Relaxed point defects in Ag2GeMgTe4 (I-4)

Each is one defect in a periodic cell, named by the atoms that it adds and removes. Nearby atoms may have rearranged, and its site needn't be the most stable one. Unless it was free, the lattice is the bulk crystal's, which may come from another functional.

One Te vacancy (Ag12Ge6Mg6Te23, charge +2), relaxed in r2SCAN:
47
Lattice="3.2039 -9.6118 -6.2249 3.2039 9.6118 -6.2249 9.6118 -3.2039 6.2249" pbc="T T T"
Ag 6.394 -3.25 -9.456
Ag 5.988 3.496 -8.843
Mg 10.099 -0.666 -8.655
Te 4.831 -4.826 -7.76
Te 7.782 -1.656 -7.689
Te 4.864 1.353 -7.743
Ge 6.733 -6.006 -6.597
Ag 9.74 -3.102 -6.306
Ag 3.236 -3.069 -6.216
Ge 6.414 -0.018 -6.16
Ge 6.396 6.414 -6.203
Ag 9.697 3.208 -6.131
Te 4.867 4.857 -4.77
Te 14.228 -4.983 -4.678
Te 7.994 -4.838 -4.733
Te 11.345 -1.447 -4.708
Te 7.978 1.496 -4.734
Te 4.855 -1.462 -4.645
Ag 9.6 -6.457 -3.174
Ag 3.126 0.079 -3.156
Mg 6.456 3.214 -3.186
Mg 12.703 -3.27 -3.118
Mg 6.354 -3.201 -3.122
Ag 9.621 0.011 -3.101
Te 8.117 -1.717 -1.576
Te 4.705 1.686 -1.555
Te 8.119 4.738 -1.556
Te 11.168 -11.091 -1.509
Te 11.041 -4.788 -1.511
Te 1.731 -1.639 -1.505
Te 11.146 1.686 -1.546
Te 8.17 -8.081 -1.43
Te 4.765 -4.728 -1.419
Ag 12.395 5.992 -0.361
Ag 6.483 -0.014 -0.1
Ag 12.855 -0.036 -0.108
Ge 9.585 3.15 -0.053
Ge 9.573 -3.223 -0.011
Ge 9.736 -9.565 0.075
Te 11.138 -1.675 1.407
Te 4.696 -1.572 1.423
Te 8.049 1.662 1.448
Te 11.282 -8.039 1.531
Te 8.06 -4.644 1.578
Mg 9.618 -0.03 3.002
Mg 9.644 -6.371 3.09
Ag 6.335 -3.045 3.093

One Te vacancy (Ag12Ge6Mg6Te23, charge -2), loosely relaxed in r2SCAN:
47
Lattice="3.2039 -9.6118 -6.2249 3.2039 9.6118 -6.2249 9.6118 -3.2039 6.2249" pbc="T T T"
Ag 6.436 -3.284 -9.31
Mg 9.852 -0.242 -9.102
Ag 5.954 3.46 -8.959
Te 7.877 -1.512 -7.755
Te 4.986 -4.957 -7.677
Te 4.788 1.417 -7.686
Ag 3.334 -3.217 -6.255
Ag 9.724 -3.077 -6.267
Ge 6.43 0.022 -6.162
Ag 9.604 3.166 -6.186
Ag 3.245 3.252 -6.19
Ge 6.244 -6.686 -5.949
Te 8.004 -4.852 -4.96
Te 4.922 -1.538 -4.676
Te 11.321 -1.433 -4.705
Te 7.969 1.546 -4.651
Te 4.92 4.911 -4.733
Te 14.234 -5.009 -4.603
Ag 9.594 -6.311 -3.273
Mg 6.543 -3.325 -3.237
Mg 12.692 -3.236 -3.133
Ag 3.273 0.063 -3.132
Mg 6.385 3.233 -3.089
Ag 9.635 0.018 -3.029
Te 4.892 -4.904 -1.663
Te 8.039 -7.927 -1.6
Te 11.275 -11.089 -1.52
Te 11.106 -4.795 -1.486
Te 8.091 -1.725 -1.531
Te 1.646 -1.495 -1.494
Te 4.737 1.737 -1.505
Te 11.187 1.721 -1.504
Te 8.143 4.764 -1.537
Ag 12.272 5.961 -0.351
Ge 3.259 -3.239 -0.161
Ge 9.643 -9.517 -0.068
Ag 6.389 0.011 -0.075
Ge 9.622 -3.211 -0.014
Ge 9.561 3.154 -0.01
Te 11.17 -7.967 1.513
Te 8.052 -4.692 1.473
Te 4.762 -1.68 1.468
Te 11.175 -1.685 1.463
Te 8.057 1.62 1.492
Mg 9.641 -6.27 3.117
Ag 6.473 -3.113 3.139
Mg 9.741 0.055 3.095

One Te vacancy (Ag12Ge6Mg6Te23, charge +1, atomic moments summing to 0.6 μB), relaxed in r2SCAN:
47
Lattice="3.2039 -9.6118 -6.2249 3.2039 9.6118 -6.2249 9.6118 -3.2039 6.2249" pbc="T T T"
Ag 6.398 -3.25 -9.48
Ag 5.993 3.507 -8.852
Mg 10.221 -0.79 -8.567
Te 4.929 -4.852 -7.776
Te 7.78 -1.626 -7.732
Te 4.85 1.372 -7.733
Ag 3.31 -3.161 -6.287
Ag 9.677 -3.149 -6.339
Ge 6.328 -6.462 -6.188
Ge 6.412 -0.02 -6.161
Te 7.947 -4.859 -4.831
Te 11.333 -1.47 -4.751
Te 4.889 4.86 -4.774
Te 14.239 -4.958 -4.702
Te 4.878 -1.505 -4.673
Te 7.977 1.514 -4.745
Ag 9.555 -6.34 -3.193
Mg 6.466 -3.218 -3.167
Mg 12.693 -3.275 -3.112
Ag 9.629 -0.002 -3.13
Ag 3.236 0.083 -3.141
Mg 6.43 3.199 -3.15
Te 4.717 1.737 -1.554
Te 8.139 4.746 -1.581
Te 11.178 -11.052 -1.534
Te 8.186 -8.085 -1.465
Te 11.062 -4.781 -1.464
Te 4.788 -4.704 -1.464
Te 8.12 -1.678 -1.545
Te 1.754 -1.634 -1.532
Te 11.143 1.683 -1.543
Ag 12.395 6.004 -0.415
Ag 6.453 0.075 -0.158
Ag 12.822 -0.045 -0.054
Ge 3.21 -3.198 0.006
Ge 9.599 -3.18 0.002
Ge 9.576 3.155 -0.05
Ge 9.74 -9.549 0.074
Ag 6.498 -6.4 0.055
Te 4.683 -1.533 1.399
Te 11.271 -8.012 1.536
Te 11.133 -1.672 1.5
Te 8.026 1.704 1.463
Te 8.048 -4.623 1.561
Mg 9.653 0.096 3.047
Mg 9.623 -6.345 3.097
Ag 6.319 -2.996 3.075

One Mg vacancy (Ag12Ge6Mg5Te24, charge -2), relaxed in r2SCAN:
47
Lattice="3.2039 -9.6118 -6.2249 3.2039 9.6118 -6.2249 9.6118 -3.2039 6.2249" pbc="T T T"
Ag 6.47 -3.33 -9.473
Mg 9.597 -0.041 -9.342
Ag 6.405 3.21 -9.294
Te 7.905 -1.589 -7.756
Te 4.887 -4.891 -7.734
Te 4.915 1.506 -7.665
Ag 9.743 -3.349 -6.387
Ge 6.442 -6.471 -6.287
Ag 3.207 -3.213 -6.215
Ge 6.507 -0.001 -6.166
Ge 12.786 -0.005 -6.225
Ge 6.358 6.404 -6.18
Ag 9.481 3.086 -6.048
Ag 3.351 3.333 -6.047
Te 7.917 -4.887 -4.759
Te 11.252 -1.551 -4.752
Te 4.874 -7.92 -4.713
Te 14.342 -4.911 -4.701
Te 4.879 -1.507 -4.717
Te 7.688 1.603 -4.51
Te 5.179 4.813 -4.534
Ag 9.596 0.117 -3.217
Ag 9.579 -6.417 -3.135
Mg 6.405 -3.205 -3.114
Mg 12.838 -3.186 -3.093
Mg 12.765 3.227 -3.096
Ag 3.329 0.093 -3.002
Ag 9.451 6.372 -3.015
Te 4.836 1.96 -1.699
Te 7.996 4.443 -1.72
Te 11.081 -11.138 -1.53
Te 8.041 -8.07 -1.468
Te 4.724 -4.709 -1.47
Te 11.104 -4.73 -1.514
Te 1.714 -1.657 -1.542
Te 8.123 -1.64 -1.54
Te 11.175 1.643 -1.442
Ag 6.288 0.139 -0.156
Ge 9.583 3.251 -0.065
Ge 9.589 -3.187 0.006
Ag 12.812 6.393 0.002
Te 4.762 -1.632 1.442
Te 11.108 -8.103 1.53
Te 8.021 -4.678 1.53
Te 11.173 -1.711 1.523
Te 8.083 1.692 1.468
Mg 9.613 0.004 3.085

One Mg vacancy (Ag12Ge6Mg5Te24, charge -1, atomic moments summing to 0.7 μB), relaxed in r2SCAN:
47
Lattice="3.2039 -9.6118 -6.2249 3.2039 9.6118 -6.2249 9.6118 -3.2039 6.2249" pbc="T T T"
Ag 6.455 -3.312 -9.433
Mg 9.597 -0.027 -9.332
Ag 6.408 3.209 -9.309
Te 4.9 -4.897 -7.727
Te 7.913 -1.575 -7.736
Te 4.916 1.52 -7.681
Ag 9.747 -3.355 -6.395
Ge 6.449 -6.474 -6.263
Ag 3.21 -3.209 -6.22
Ge 6.484 0.014 -6.165
Ge 12.789 0.004 -6.223
Ge 6.386 6.397 -6.183
Ag 9.496 3.103 -6.071
Ag 3.311 3.295 -6.086
Te 7.93 -4.883 -4.757
Te 11.245 -1.552 -4.762
Te 4.871 -7.925 -4.715
Te 14.36 -4.904 -4.707
Te 4.877 -1.5 -4.716
Te 5.113 4.794 -4.575
Te 7.718 1.632 -4.516
Ag 9.617 0.098 -3.198
Ag 9.575 -6.427 -3.142
Mg 6.412 -3.202 -3.109
Mg 12.828 -3.192 -3.083
Mg 12.782 3.233 -3.096
Ag 3.322 0.09 -2.998
Ag 9.441 6.377 -3.024
Te 4.831 1.957 -1.697
Te 8.014 4.438 -1.715
Te 11.071 -11.142 -1.528
Te 8.046 -8.061 -1.469
Te 4.726 -4.724 -1.477
Te 11.1 -4.743 -1.517
Te 1.721 -1.659 -1.528
Te 8.122 -1.639 -1.534
Te 11.162 1.653 -1.452
Ag 6.293 0.133 -0.16
Ge 9.593 -3.2 0.009
Ge 9.582 3.247 -0.04
Te 4.761 -1.628 1.448
Te 11.119 -8.099 1.527
Te 8.022 -4.673 1.537
Te 11.173 -1.72 1.53
Te 8.077 1.684 1.468
Mg 9.606 0 3.101
Ag 9.604 -3.211 6.211

One Ge vacancy (Ag12Ge5Mg6Te24, charge -4), relaxed in r2SCAN:
47
Lattice="3.2039 -9.6118 -6.2249 3.2039 9.6118 -6.2249 9.6118 -3.2039 6.2249" pbc="T T T"
Ag 6.381 0.003 -12.262
Ag 6.626 -3.188 -9.292
Mg 9.545 -0.204 -9.307
Ag 6.169 3.237 -9.307
Te 4.942 -4.893 -7.748
Te 7.863 -1.429 -7.672
Te 4.993 1.419 -7.694
Ag 9.497 -3.165 -6.384
Ag 3.317 3.076 -6.368
Ge 6.43 -6.458 -6.224
Ge 12.764 0.01 -6.23
Ge 6.427 6.351 -6.231
Ag 3.325 -3.114 -6.132
Ag 9.534 3.103 -6.032
Te 11.202 -1.488 -4.766
Te 4.979 -1.419 -4.819
Te 7.823 1.388 -4.811
Te 7.905 -4.878 -4.706
Te 4.929 4.826 -4.733
Te 4.885 -7.868 -4.602
Te 14.322 -4.904 -4.522
Mg 6.208 -3.142 -3.213
Ag 3.236 -0.198 -3.161
Ag 9.598 0.216 -3.155
Mg 6.603 3.117 -3.206
Ag 9.592 -6.373 -3.084
Mg 12.829 -2.951 -3.052
Mg 12.815 3.187 -3.092
Ag 9.61 6.412 -3.107
Te 8.059 -8.12 -1.56
Te 8.13 -1.69 -1.641
Te 4.701 1.676 -1.62
Te 11.153 -11.141 -1.48
Te 4.714 -4.783 -1.513
Te 11.151 -4.673 -1.532
Te 8.092 4.739 -1.463
Te 1.641 -1.683 -1.418
Te 11.165 1.689 -1.409
Ag 6.463 0.029 -0.149
Ge 9.592 -3.185 -0.033
Ge 9.656 3.269 0.047
Te 11.128 -8.009 1.399
Te 4.792 -1.678 1.419
Te 8.074 -4.746 1.493
Te 11.146 -1.708 1.516
Te 8.08 1.704 1.503
Mg 9.64 0.005 3.106

One Ge vacancy (Ag12Ge5Mg6Te24, charge -3, atomic moments summing to 0.6 μB), relaxed in r2SCAN:
47
Lattice="3.2039 -9.6118 -6.2249 3.2039 9.6118 -6.2249 9.6118 -3.2039 6.2249" pbc="T T T"
Ag 6.383 0.012 -12.278
Ag 6.587 -3.23 -9.314
Mg 9.542 -0.129 -9.316
Ag 6.222 3.247 -9.309
Te 4.925 -4.889 -7.736
Te 7.834 -1.445 -7.719
Te 5.009 1.433 -7.713
Ag 9.5 -3.142 -6.311
Ag 3.309 3.093 -6.303
Ge 6.443 -6.445 -6.242
Ge 12.77 0.006 -6.226
Ge 6.431 6.37 -6.221
Ag 3.312 -3.125 -6.111
Ag 9.542 3.128 -6.062
Te 4.989 -1.405 -4.859
Te 7.825 1.414 -4.848
Te 7.894 -4.862 -4.703
Te 11.215 -1.487 -4.729
Te 4.952 4.817 -4.714
Te 4.887 -7.85 -4.636
Te 14.332 -4.927 -4.568
Mg 6.194 -3.118 -3.212
Ag 3.24 -0.228 -3.173
Ag 9.572 0.204 -3.174
Mg 6.621 3.098 -3.171
Ag 9.59 -6.37 -3.104
Mg 12.841 -3.046 -3.053
Mg 12.819 3.206 -3.09
Te 8.125 -1.689 -1.641
Te 4.694 1.662 -1.625
Te 11.147 -11.143 -1.478
Te 8.071 -8.103 -1.544
Te 4.718 -4.762 -1.504
Te 11.143 -4.702 -1.513
Te 1.647 -1.677 -1.412
Te 11.158 1.675 -1.437
Te 8.092 4.759 -1.45
Ag 6.447 0.01 -0.141
Ge 9.594 -3.182 -0.035
Ge 9.641 3.243 0.043
Te 11.126 -8.03 1.429
Te 8.078 -4.735 1.487
Te 4.777 -1.668 1.454
Te 11.159 -1.722 1.52
Te 8.069 1.689 1.498
Ag 6.417 -3.201 3.112
Mg 9.64 -0.001 3.108

One interstitial Te atom (Ag12Ge6Mg6Te25, charge -2), loosely relaxed in r2SCAN:
49
Lattice="3.2039 -9.6118 -6.2249 3.2039 9.6118 -6.2249 9.6118 -3.2039 6.2249" pbc="T T T"
Ag 6.472 3.168 -9.304
Ag 6.605 -3.083 -9.181
Te 4.975 -4.939 -7.803
Te 4.97 1.518 -7.664
Te 8.178 -1.493 -7.628
Ge 6.467 -6.381 -6.212
Ag 9.821 -3.361 -6.248
Ge 6.528 -0.01 -6.218
Ge 12.925 -0.083 -6.096
Ag 9.42 3.374 -5.846
Te 4.9 -1.528 -4.797
Te 4.777 4.948 -4.822
Te 8.016 -4.874 -4.706
Te 14.716 -4.79 -4.702
Te 11.476 -1.706 -4.659
Te 5.065 -7.905 -4.607
Te 7.876 1.462 -4.512
Te 12.489 -6.658 -4.337
Te 10.18 -8.653 -4.051
Ag 9.812 -0.102 -3.22
Ag 3.24 0.055 -3.238
Mg 6.344 3.415 -3.184
Mg 6.716 -9.585 -3.065
Mg 13.081 -3.36 -3.088
Mg 6.407 -3.212 -3.146
Ag 9.119 -6.367 -2.665
Te 8.222 4.744 -1.716
Te 11.106 -4.742 -1.556
Te 1.802 -1.707 -1.642
Te 8.181 -1.719 -1.612
Te 11.232 1.643 -1.634
Te 4.696 1.781 -1.637
Te 4.766 -4.742 -1.479
Te 11.259 -11.249 -1.311
Te 7.894 -8.154 -0.967
Ge 8.794 2.293 -0.654
Ag 6.877 0.46 -0.504
Ag 12.861 -6.463 -0.126
Ge 3.227 -3.194 0.005
Ge 9.653 -3.187 -0.002
Ag 12.77 -0.054 -0.043
Ag 0.384 0.032 -0.032
Te 4.832 -1.537 1.247
Te 11.264 -8.093 1.533
Te 11.06 -1.585 1.536
Te 8.11 -4.578 1.604
Mg 9.63 -6.412 3.047
Ag 6.396 -2.894 3.065
Mg 9.41 0.08 3.119

One interstitial Te atom (Ag12Ge6Mg6Te25, charge -1, atomic moments summing to 0.6 μB), relaxed in r2SCAN:
49
Lattice="3.2039 -9.6118 -6.2249 3.2039 9.6118 -6.2249 9.6118 -3.2039 6.2249" pbc="T T T"
Ag 6.631 -3.101 -9.197
Te 5.008 -4.878 -7.734
Te 4.989 1.528 -7.653
Te 8.153 -1.506 -7.61
Ag 3.238 -3.234 -6.29
Ge 6.491 -6.39 -6.192
Ag 9.804 -3.387 -6.248
Ge 6.523 -0.004 -6.192
Ge 12.907 -0.08 -6.107
Ag 9.425 3.367 -5.884
Te 4.757 4.957 -4.851
Te 4.913 -1.525 -4.767
Te 8.037 -4.893 -4.675
Te 14.718 -4.768 -4.706
Te 11.482 -1.736 -4.687
Te 5.032 -7.903 -4.634
Te 7.901 1.466 -4.519
Te 12.528 -6.664 -4.374
Te 10.275 -8.642 -3.978
Ag 9.835 -0.123 -3.243
Ag 3.247 0.046 -3.215
Mg 6.337 3.42 -3.212
Mg 6.644 -9.613 -3.072
Ag 3.271 -6.438 -3.079
Mg 6.417 -3.209 -3.122
Mg 13.072 -3.342 -3.04
Ag 9.177 -6.372 -2.661
Te 1.772 -1.69 -1.65
Te 11.222 1.636 -1.654
Te 8.206 4.728 -1.717
Te 8.187 -1.693 -1.607
Te 4.708 1.784 -1.631
Te 4.748 -4.728 -1.48
Te 11.107 -4.724 -1.501
Te 11.222 -11.231 -1.391
Te 7.885 -8.16 -1.012
Ge 8.789 2.269 -0.691
Ag 6.834 0.441 -0.424
Ag 12.754 -0.056 -0.072
Ag 0.316 0.057 -0.064
Ge 3.201 -3.177 -0.021
Ge 9.631 -3.166 0.011
Te 4.799 -1.537 1.235
Te 11.251 -8.112 1.53
Te 11.092 -1.6 1.527
Te 8.104 -4.59 1.586
Mg 9.626 -6.416 3.031
Ag 6.354 -2.931 3.023
Mg 9.561 0.086 3.165

One interstitial Ag atom (Ag13Ge6Mg6Te24, charge +1), relaxed in r2SCAN:
49
Lattice="3.2039 -9.6118 -6.2249 3.2039 9.6118 -6.2249 9.6118 -3.2039 6.2249" pbc="T T T"
Ag 6.413 -3.164 -9.396
Ag 6.356 3.184 -9.354
Mg 9.484 0.007 -9.335
Te 4.96 -4.85 -7.735
Te 7.911 -1.571 -7.706
Te 4.889 1.5 -7.746
Ge 6.349 6.33 -6.346
Ge 6.456 -6.4 -6.243
Ag 3.225 -3.198 -6.239
Ag 9.626 -3.25 -6.2
Ge 6.407 -0.012 -6.242
Ag 3.383 9.475 -6.16
Ge 12.799 -0.022 -6.1
Ag 9.489 3.34 -6.125
Te 4.864 -7.87 -4.753
Te 4.854 4.888 -4.761
Te 7.985 -4.95 -4.681
Te 14.345 -4.852 -4.747
Te 4.89 -1.51 -4.73
Te 11.246 -1.543 -4.657
Te 7.936 1.5 -4.732
Ag 9.608 -9.607 -3.242
Mg 6.452 -3.188 -3.153
Mg 6.416 3.219 -3.152
Ag 9.602 -6.562 -3.096
Mg 12.787 -3.247 -3.078
Ag 3.269 0.043 -3.123
Ag 9.575 0.008 -3.088
Te 4.711 -4.739 -1.603
Te 1.717 -1.7 -1.621
Te 8.124 4.792 -1.588
Te 11.072 -4.781 -1.513
Te 8.079 -1.665 -1.478
Te 4.769 1.683 -1.501
Te 11.136 1.673 -1.536
Te 11.186 -11.126 -1.414
Te 8.015 -8.116 -1.396
Ge 9.67 3.29 -0.116
Ge 9.605 -3.21 -0.015
Ag 12.806 -0.032 -0.006
Ag 6.428 0.02 0.1
Te 4.572 -1.678 1.449
Te 11.137 -8.065 1.519
Te 8.037 -4.644 1.521
Te 11.154 -1.722 1.495
Te 8.227 1.735 1.487
Mg 9.555 -6.389 3.062
Ag 6.395 -3.008 3.069
Mg 9.717 0.007 3.12

One interstitial Mg atom (Ag12Ge6Mg7Te24, charge +2), relaxed in r2SCAN:
49
Lattice="3.2039 -9.6118 -6.2249 3.2039 9.6118 -6.2249 9.6118 -3.2039 6.2249" pbc="T T T"
Mg 9.596 -0.026 -9.359
Ag 6.446 -3.174 -9.348
Te 4.997 -4.89 -7.735
Te 7.895 -1.505 -7.722
Te 4.902 1.568 -7.717
Ag 3.223 -9.573 -6.187
Ge 6.462 -6.44 -6.216
Ag 3.248 -3.291 -6.239
Ag 9.606 -3.135 -6.221
Ge 6.389 0.013 -6.228
Ge 12.799 -0.014 -6.216
Ag 9.602 3.119 -6.213
Te 4.802 -1.472 -4.763
Te 4.877 4.945 -4.754
Te 4.905 -7.902 -4.716
Te 7.978 -4.89 -4.744
Te 14.375 -4.835 -4.664
Te 11.27 -1.492 -4.689
Te 7.903 1.508 -4.69
Mg 6.261 -3.28 -3.288
Mg 6.389 3.253 -3.155
Ag 3.256 -6.412 -3.076
Mg 12.819 -3.149 -3.089
Ag 9.594 0.018 -3.092
Ag 9.493 -6.373 -3.023
Ag 3.273 -0.019 -3.006
Te 8.087 -1.831 -1.563
Te 11.077 -11.188 -1.479
Te 8.081 -8.135 -1.505
Te 11.189 -4.807 -1.527
Te 4.749 -4.74 -1.491
Te 1.661 -1.66 -1.501
Te 4.779 1.691 -1.515
Te 11.12 1.816 -1.531
Te 8.06 4.81 -1.53
Mg 9.589 -0.004 -0.117
Ge 9.601 -3.409 -0.02
Ge 3.222 -3.192 -0.046
Ag 6.43 -0.021 -0.004
Ag 12.807 0.015 0.012
Ge 9.609 3.405 0.005
Te 11.197 -8.172 1.482
Te 8.035 -4.79 1.523
Te 4.737 -1.694 1.484
Te 11.066 -1.735 1.51
Te 8.131 1.732 1.521
Mg 9.762 -6.392 2.984
Ag 6.401 -3.192 3.072
Mg 9.602 -0.003 3.314

One interstitial Mg atom (Ag12Ge6Mg7Te24, charge +1, atomic moments summing to 0.6 μB), relaxed in r2SCAN:
49
Lattice="3.2039 -9.6118 -6.2249 3.2039 9.6118 -6.2249 9.6118 -3.2039 6.2249" pbc="T T T"
Ag 6.443 -3.157 -9.361
Mg 9.597 -0.023 -9.356
Te 5.007 -4.86 -7.714
Te 7.892 -1.496 -7.716
Te 4.878 1.572 -7.725
Ag 3.246 -9.543 -6.25
Ag 3.23 -3.29 -6.261
Ge 6.464 -6.423 -6.216
Ag 9.581 -3.107 -6.162
Ge 6.363 0.021 -6.232
Ge 12.814 -0.023 -6.212
Ag 9.61 3.126 -6.209
Ag 3.189 3.231 -6.172
Te 4.763 -1.46 -4.782
Te 4.905 -7.902 -4.722
Te 7.951 -4.883 -4.709
Te 14.415 -4.814 -4.718
Te 11.285 -1.484 -4.661
Te 7.885 1.524 -4.721
Te 4.894 4.952 -4.745
Mg 6.244 -3.227 -3.281
Ag 3.258 -6.415 -3.07
Ag 9.495 -6.425 -3.073
Mg 12.832 -3.2 -3.098
Ag 9.565 0.038 -3.104
Mg 6.397 3.252 -3.144
Ag 9.576 6.39 -3.117
Ag 3.288 -0.005 -2.985
Te 11.233 -4.893 -1.622
Te 8.03 -1.789 -1.622
Te 11.082 -11.164 -1.518
Te 8.082 -8.145 -1.497
Te 4.756 -4.733 -1.495
Te 1.677 -1.68 -1.515
Te 4.791 1.702 -1.489
Te 11.109 1.789 -1.519
Te 8.017 4.812 -1.479
Mg 9.595 -0.082 -0.112
Ge 9.623 -3.441 -0.022
Ge 3.237 -3.186 -0.037
Ag 6.442 -0.047 -0.037
Ge 9.611 3.396 0.007
Te 11.202 -8.166 1.488
Te 4.748 -1.686 1.496
Te 8.146 1.705 1.497
Te 7.999 -4.85 1.582
Te 11.126 -1.653 1.586
Mg 9.728 -6.418 3.001
Mg 9.644 0.028 3.299

One interstitial Ge atom (Ag12Ge7Mg6Te24, charge +2), loosely relaxed in r2SCAN:
49
Lattice="3.2039 -9.6118 -6.2249 3.2039 9.6118 -6.2249 9.6118 -3.2039 6.2249" pbc="T T T"
Ag 6.435 -3.159 -9.362
Ag 6.379 3.195 -9.355
Mg 9.543 0.119 -9.252
Te 4.944 -4.829 -7.732
Te 7.916 -1.52 -7.726
Te 4.91 1.552 -7.699
Ge 6.4 -6.359 -6.199
Ag 3.266 -3.24 -6.174
Ag 9.597 -3.176 -6.2
Ge 6.41 0.002 -6.22
Ge 12.74 0.039 -6.164
Ag 3.203 3.202 -6.208
Ag 9.538 3.198 -6.213
Te 4.853 -7.896 -4.747
Te 7.949 -4.876 -4.697
Te 14.36 -4.892 -4.739
Te 4.885 -1.488 -4.702
Te 11.255 -1.519 -4.674
Te 7.941 1.484 -4.691
Te 4.888 4.937 -4.74
Mg 6.403 3.207 -3.173
Ag 9.592 -6.392 -3.11
Mg 6.407 -3.176 -3.118
Mg 12.879 -3.17 -3.125
Ag 3.212 -0.002 -3.106
Ag 9.593 -0.008 -3.074
Mg 12.822 3.199 -3.079
Ag 9.499 6.351 -3.073
Te 11.249 -4.826 -1.566
Te 4.726 -4.746 -1.558
Te 11.046 -11.126 -1.482
Te 8.094 -8.028 -1.473
Te 1.705 -1.659 -1.515
Te 11.129 1.662 -1.512
Te 4.657 1.757 -1.549
Te 8.036 4.703 -1.484
Te 8.153 -1.717 -1.406
Ge 3.187 -3.26 -0.095
Ge 9.768 -3.333 -0.067
Ge 9.658 3.227 -0.048
Ag 6.168 0.318 0.208
Te 11.124 -8.086 1.512
Te 8.096 -4.722 1.462
Te 4.65 -1.661 1.523
Te 11.146 -1.725 1.497
Ge 7.652 -1.533 1.515
Te 8.149 1.738 1.549
Mg 9.684 0 3.202
Ag 9.607 -3.198 6.214

One interstitial Ge atom (Ag12Ge7Mg6Te24, charge +1, atomic moments summing to 0.6 μB), loosely relaxed in r2SCAN:
49
Lattice="3.2039 -9.6118 -6.2249 3.2039 9.6118 -6.2249 9.6118 -3.2039 6.2249" pbc="T T T"
Ag 6.392 3.116 -9.395
Ag 6.437 -3.183 -9.345
Te 7.953 -1.524 -7.756
Te 4.883 -4.804 -7.694
Te 4.921 1.496 -7.725
Ge 6.317 6.315 -6.284
Ge 6.376 -6.324 -6.193
Ag 9.608 -3.177 -6.203
Ge 6.437 -0.023 -6.23
Ge 12.756 0.017 -6.17
Ag 9.491 3.193 -6.249
Ag 3.221 -3.208 -6.111
Te 4.908 -7.944 -4.756
Te 7.955 -4.864 -4.689
Te 14.407 -4.856 -4.745
Te 4.934 -1.515 -4.686
Te 11.247 -1.515 -4.658
Te 7.946 1.475 -4.693
Te 4.784 4.816 -4.729
Mg 6.406 3.217 -3.182
Mg 6.446 -9.557 -3.075
Ag 9.578 -6.395 -3.086
Mg 12.855 -3.201 -3.13
Ag 3.246 -0.041 -3.101
Mg 12.786 3.182 -3.127
Ag 9.554 6.327 -3.133
Mg 6.412 -3.206 -3.047
Ag 9.546 -0.048 -3.045
Te 4.666 -4.777 -1.585
Te 1.667 -1.696 -1.594
Te 4.62 1.81 -1.569
Te 11.07 -11.131 -1.478
Te 8.092 -8.044 -1.459
Te 11.215 -4.798 -1.525
Te 11.121 1.65 -1.523
Te 8.064 4.728 -1.509
Te 8.102 -1.683 -1.32
Ag 0.056 -0.025 -0.052
Ge 9.707 3.277 -0.065
Ge 9.741 -3.297 -0.011
Ag 12.81 -0.069 -0.032
Ag 6.128 0.608 0.308
Te 8.084 -4.77 1.429
Te 4.766 -1.604 1.421
Te 11.123 -8.124 1.535
Te 11.199 -1.73 1.517
Ge 7.528 -1.323 1.555
Te 8.236 1.828 1.588
Mg 9.713 -0.031 3.185

Te in place of one Ag atom (Ag11Ge6Mg6Te25, charge +1), relaxed in r2SCAN:
48
Lattice="3.2039 -9.6118 -6.2249 3.2039 9.6118 -6.2249 9.6118 -3.2039 6.2249" pbc="T T T"
Ag 6.438 -3.143 -9.492
Te 4.947 -4.785 -7.8
Te 7.889 -1.498 -7.824
Te 4.913 1.52 -7.8
Ag 9.673 -3.113 -6.361
Ge 6.598 -6.21 -6.345
Ge 6.398 -0.005 -6.267
Ag 3.22 -3.177 -6.228
Te 15.899 -3.139 -6.223
Ge 12.649 0.239 -6.121
Ag 9.628 3.238 -6.131
Ge 6.581 6.204 -6.15
Te 5.021 -7.69 -4.886
Te 14.142 -5.073 -4.852
Te 8.074 -4.757 -4.765
Te 4.877 -1.492 -4.713
Te 11.256 -1.484 -4.749
Te 7.952 1.456 -4.748
Te 4.879 4.808 -4.745
Mg 6.357 -9.576 -3.193
Ag 3.184 -6.402 -3.193
Mg 12.802 -3.183 -3.162
Mg 6.4 3.114 -3.178
Ag 9.605 -6.36 -3.12
Mg 6.44 -3.184 -3.139
Ag 9.553 -0.079 -3.107
Ag 3.19 -0.035 -3.032
Mg 12.791 3.267 -2.956
Ag 9.682 6.415 -2.945
Te 4.821 -4.844 -1.559
Te 8.063 4.646 -1.56
Te 7.988 -7.969 -1.544
Te 11.132 -4.716 -1.518
Te 11.085 1.579 -1.519
Te 4.76 1.657 -1.495
Te 10.974 -10.899 -1.375
Te 8.078 -1.705 -1.447
Te 1.871 -1.8 -1.298
Ge 9.428 2.984 -0.082
Ge 9.609 -3.233 0.03
Ag 12.807 -0.092 -0.012
Ag 6.329 -0.116 0.065
Te 11.16 -1.749 1.546
Te 11.1 -7.97 1.571
Te 8.092 -4.693 1.598
Te 4.746 -1.786 1.626
Te 7.976 1.573 1.567
Mg 9.686 -0.011 3.123
